Relaxed structures from a DFT study of HF adsorbed on fluorinated wurtzite ZnO(0001), with 5.6 bridging F per nm²

They can include metastable forms and reference structures, such as a clean host or a free molecule. Learned potentials proposed many of the starting structures, and made any amorphous part.

A slab (F7H7O48Zn48), relaxed in r2SCAN+rVV10 with the first 54 atoms held:
110
Lattice="11.174 0 0 -5.587 9.677 0 0 0 28" pbc="T T F"
H 0.863 1.576 5
H 6.45 1.576 5
H 0.863 4.802 5
H 6.45 4.801 5
H 0.863 8.027 5
H 6.45 8.027 5
O 0.86 1.577 5.964
O 6.447 1.577 5.964
O 3.672 3.197 5.997
O 9.259 3.197 5.997
O 0.86 4.803 5.964
O 6.447 4.803 5.964
O -1.915 6.423 5.997
O 3.672 6.423 5.997
O 0.86 8.028 5.964
O 6.447 8.029 5.964
O -1.915 9.648 5.997
O 3.672 9.649 5.997
Zn 4.475 1.585 6.592
Zn 10.062 1.585 6.592
Zn 1.898 3.19 6.626
Zn 7.486 3.19 6.626
Zn -1.112 4.81 6.592
Zn 4.475 4.81 6.592
Zn -3.688 6.416 6.626
Zn 1.899 6.416 6.626
Zn -1.112 8.036 6.592
Zn 4.475 8.036 6.592
Zn -3.688 9.642 6.626
Zn 1.898 9.642 6.626
O 4.606 1.587 8.586
O 10.193 1.587 8.586
O 1.752 3.179 8.559
O 7.339 3.179 8.559
O -0.981 4.812 8.586
O 4.606 4.812 8.586
O 1.752 6.405 8.559
O 7.339 6.405 8.559
O -0.981 8.038 8.586
O 4.606 8.038 8.586
O -3.836 9.63 8.559
O 1.752 9.63 8.559
Zn 3.638 3.2 9.166
Zn 9.225 3.2 9.166
Zn -1.949 6.425 9.166
Zn 3.638 6.425 9.166
Zn -1.949 9.651 9.166
Zn 3.638 9.651 9.166
Zn 0.864 1.565 9.272
Zn 6.451 1.565 9.272
Zn 0.864 4.791 9.272
Zn 6.451 4.79 9.272
Zn 0.864 8.016 9.272
Zn 6.451 8.016 9.272
O 3.587 3.173 11.129
O 9.188 3.213 11.136
O -2.001 6.409 11.137
O 3.594 6.414 11.122
O -1.986 9.615 11.142
O 3.592 9.654 11.122
O 0.896 1.569 11.229
O 6.474 1.59 11.228
O 0.885 4.796 11.232
O 6.456 4.779 11.217
O 0.877 8.036 11.234
O 6.462 8.05 11.217
Zn 4.56 1.563 11.69
Zn 10.153 1.591 11.678
Zn -1.018 4.814 11.743
Zn 4.547 4.793 11.687
Zn -1.028 8.007 11.736
Zn 4.551 8.035 11.681
Zn 1.787 6.415 11.928
Zn 7.333 6.413 11.883
Zn 1.79 9.655 11.924
Zn 1.784 3.183 11.951
Zn 7.385 3.195 11.96
Zn -3.793 9.639 11.966
O 4.543 1.524 13.624
O 10.134 1.599 13.603
O 4.498 4.776 13.615
O 4.506 8.036 13.606
O -1.01 4.852 13.689
O -1.027 7.927 13.692
O 7.412 0.008 13.925
O 1.808 6.446 13.914
O 7.257 6.415 13.854
O 1.816 3.173 13.957
O 7.419 3.214 13.962
O -3.755 9.623 13.97
Zn 3.726 3.144 14.297
Zn -1.838 3.211 14.336
Zn -2.047 6.383 14.261
Zn 3.716 6.41 14.297
Zn -1.838 9.58 14.332
Zn 3.732 9.666 14.282
Zn 6.301 1.593 14.527
Zn 6.251 4.797 14.534
Zn 6.252 8.03 14.532
Zn 0.773 8.061 14.475
Zn 0.7 1.561 14.552
Zn 0.766 4.778 14.564
F -0.27 3.119 15.65
F 5.317 3.153 15.619
F 5.273 6.401 15.627
F -0.221 9.567 15.625
F 5.307 9.632 15.62
F 0.362 6.116 16.077
F -1.897 6.247 16.248
H -0.801 6.167 16.296

A slab (F7H7O48Zn48), relaxed in r2SCAN+rVV10 with the first 54 atoms held:
110
Lattice="11.174 0 0 -5.587 9.677 0 0 0 28" pbc="T T F"
H 0.863 1.576 5
H 6.45 1.576 5
H 0.863 4.802 5
H 6.45 4.801 5
H 0.863 8.027 5
H 6.45 8.027 5
O 0.86 1.577 5.964
O 6.447 1.577 5.964
O 3.672 3.197 5.997
O 9.259 3.197 5.997
O 0.86 4.803 5.964
O 6.447 4.803 5.964
O -1.915 6.423 5.997
O 3.672 6.423 5.997
O 0.86 8.028 5.964
O 6.447 8.029 5.964
O -1.915 9.648 5.997
O 3.672 9.649 5.997
Zn 4.475 1.585 6.592
Zn 10.062 1.585 6.592
Zn 1.898 3.19 6.626
Zn 7.486 3.19 6.626
Zn -1.112 4.81 6.592
Zn 4.475 4.81 6.592
Zn -3.688 6.416 6.626
Zn 1.899 6.416 6.626
Zn -1.112 8.036 6.592
Zn 4.475 8.036 6.592
Zn -3.688 9.642 6.626
Zn 1.898 9.642 6.626
O 4.606 1.587 8.586
O 10.193 1.587 8.586
O 1.752 3.179 8.559
O 7.339 3.179 8.559
O -0.981 4.812 8.586
O 4.606 4.812 8.586
O 1.752 6.405 8.559
O 7.339 6.405 8.559
O -0.981 8.038 8.586
O 4.606 8.038 8.586
O -3.836 9.63 8.559
O 1.752 9.63 8.559
Zn 3.638 3.2 9.166
Zn 9.225 3.2 9.166
Zn -1.949 6.425 9.166
Zn 3.638 6.425 9.166
Zn -1.949 9.651 9.166
Zn 3.638 9.651 9.166
Zn 0.864 1.565 9.272
Zn 6.451 1.565 9.272
Zn 0.864 4.791 9.272
Zn 6.451 4.79 9.272
Zn 0.864 8.016 9.272
Zn 6.451 8.016 9.272
O 3.588 3.189 11.124
O 9.173 3.182 11.138
O -1.987 6.39 11.142
O 3.595 6.428 11.119
O -2.001 9.626 11.129
O 3.6 9.666 11.135
O 0.885 1.572 11.234
O 6.454 1.558 11.218
O 0.876 4.812 11.236
O 6.461 4.824 11.217
O 0.884 8.047 11.227
O 6.485 8.02 11.228
Zn 4.545 1.569 11.689
Zn 10.156 1.588 11.747
Zn -1.032 4.78 11.736
Zn 4.551 4.806 11.681
Zn -1.03 8.016 11.689
Zn 4.567 8.043 11.673
Zn 1.783 3.19 11.935
Zn 7.335 3.189 11.888
Zn 1.792 6.436 11.912
Zn 7.379 6.413 11.966
Zn -3.804 9.635 11.951
Zn 1.798 9.651 11.959
O 4.491 1.554 13.617
O 4.502 4.804 13.605
O -1.046 7.976 13.624
O 4.548 8.046 13.595
O 10.168 1.619 13.693
O -1.03 4.699 13.694
O 1.793 3.23 13.928
O 7.264 3.191 13.859
O 1.83 6.477 13.911
O 7.417 6.396 13.97
O -3.772 9.62 13.957
O 1.831 9.671 13.96
Zn 3.705 3.185 14.304
Zn 9.134 3.15 14.277
Zn -1.841 6.354 14.33
Zn 3.735 6.439 14.277
Zn -1.863 9.596 14.298
Zn 3.748 9.655 14.336
Zn 0.778 4.864 14.441
Zn 6.248 1.576 14.534
Zn 6.25 4.8 14.533
Zn 0.713 8.055 14.524
Zn 0.769 1.535 14.572
Zn 6.284 8.005 14.553
F 5.27 3.174 15.628
F -0.211 6.342 15.616
F 5.304 6.395 15.618
F -0.272 9.606 15.619
F 5.305 9.529 15.651
F 0.385 2.745 16.15
F 9.305 2.983 16.249
H -0.762 2.845 16.318
